Relaxed crystal structures

Sr2Bi (I4/mmm), relaxed in PBE:
{"group": "I4/mmm", "cell": {"a": 5.143, "c": 18.133}, "sites": [["Sr", "4c", 0, 0.5, 0], ["Sr", "4e", 0, 0, 0.1771], ["Bi", "4e", 0, 0, 0.3646]]}

Sr4Bi3 (I-43d), relaxed in PBE:
{"group": "I-43d", "cell": {"a": 10.215}, "sites": [["Sr", "16c", 0.0724, 0.0724, 0.0724], ["Bi", "12a", 0.375, 0, 0.25]]}

Sr3Bi2 (R-3c), relaxed in PBE:
{"group": "R-3c", "cell": {"a": 8.618, "c": 21.85}, "sites": [["Sr", "18e", 0.2867, 0, 0.25], ["Bi", "12c", 0, 0, 0.3592]]}

Sr4PtBi2 (I-42d), relaxed in PBE:
{"group": "I-42d", "cell": {"a": 9.901, "c": 10.071}, "sites": [["Sr", "16e", 0.0698, 0.3118, 0.9489], ["Pt", "4a", 0, 0, 0], ["Bi", "8d", 0.3726, 0.25, 0.125]]}
